Relaxed structures: Immm V3B4(001) on C2/m Ga2O3(100)

2 cells of V3B4(001) on 1 of Ga2O3(100), with [010] along [010]; the film is strained by +0.6% and −2.1% in the plane and +0.3% along its normal. The learned potential PET-MAD placed the film on the substrate, for up to three pairs of terminations. DFT then relaxed up to 6 Å on each side of the interface, with the rest of the substrate held and the rest of the film rigid, and the same atoms of each slab alone.

The interface (16 B, 16 Ga, 24 O and 12 V atoms), relaxed in r2SCAN+rVV10:
68
Lattice="3.0397 0 0 0 5.807 0 0 0 50.4" pbc="T T F"
O 1.518 1.219 7.627
O 1.52 4.522 7.645
Ga 3.038 5.777 7.904
Ga 1.519 2.866 8.505
O 3.039 2.854 9.567
O 0 5.8 9.795
Ga 1.52 5.769 10.809
Ga 3.038 2.958 11.515
O 1.519 1.573 11.72
O 1.518 4.153 11.65
O 0 2.749 13.539
O 0 0.141 13.627
Ga 1.52 1.353 13.707
Ga 0 4.341 14.514
O 1.52 1.485 15.637
O 1.52 4.299 15.553
Ga 0 1.442 16.676
Ga 1.52 4.431 17.483
O 0 5.643 17.563
O 0 3.035 17.651
O 1.52 4.206 19.48
O 1.52 1.599 19.568
Ga 0 2.811 19.648
Ga 1.52 5.799 20.456
O 0 5.756 21.495
O 0 2.943 21.578
Ga 1.52 2.9 22.617
Ga 0 0.081 23.425
O 1.52 1.293 23.505
O 1.52 4.492 23.593
O 0.001 5.659 25.43
O 0.001 3.037 25.518
Ga 1.521 4.246 25.552
Ga 0.001 1.435 26.423
O 1.521 1.421 27.481
O 1.521 4.373 27.481
Ga 0.001 4.345 28.475
Ga 1.521 1.438 29.445
O 0.002 2.76 29.442
O 0.002 0.116 29.455
V 0.003 2.916 31.497
V 0.003 5.761 31.498
B 1.523 1.434 32.025
B 1.522 4.338 32.113
B 1.523 2.877 33.014
B 1.523 5.8 33.015
V 0.003 1.434 33.892
V 0.003 4.338 33.921
B 1.523 2.883 34.756
B 1.523 5.793 34.756
B 1.523 1.434 35.696
B 1.523 4.338 35.697
V 0.003 2.886 36.363
V 0.003 5.79 36.363
V 1.522 1.434 38.01
V 1.522 4.338 38.01
B 0.003 2.885 38.676
B 0.003 5.789 38.676
B 0.002 1.434 39.616
B 0.002 4.337 39.616
V 1.523 2.886 40.445
V 1.523 5.789 40.445
B 0.002 1.434 41.345
B 0.002 4.338 41.345
B 0 2.884 42.329
B 0 5.788 42.329
V 1.52 1.434 42.834
V 1.52 4.338 42.834

The strained slab of Immm V3B4(001) alone (16 B and 12 V atoms), relaxed in r2SCAN+rVV10:
28
Lattice="3.0397 0 0 0 5.807 0 0 0 25.6" pbc="T T F"
V 0.003 2.885 7.109
V 0.003 5.788 7.109
B 1.522 1.433 7.677
B 1.522 4.337 7.677
B 1.523 2.885 8.618
B 1.523 5.788 8.618
V 0.003 1.433 9.516
V 0.003 4.337 9.516
B 1.523 2.885 10.363
B 1.523 5.788 10.363
B 1.523 1.433 11.304
B 1.523 4.337 11.304
V 0.003 2.885 11.974
V 0.003 5.788 11.974
V 1.522 1.433 13.62
V 1.522 4.336 13.62
B 0.003 2.884 14.287
B 0.003 5.788 14.287
B 0.002 1.432 15.226
B 0.002 4.336 15.226
V 1.523 2.885 16.056
V 1.523 5.788 16.056
B 0.002 1.433 16.955
B 0.002 4.336 16.955
B 0 2.883 17.939
B 0 5.787 17.939
V 1.52 1.433 18.444
V 1.52 4.337 18.444
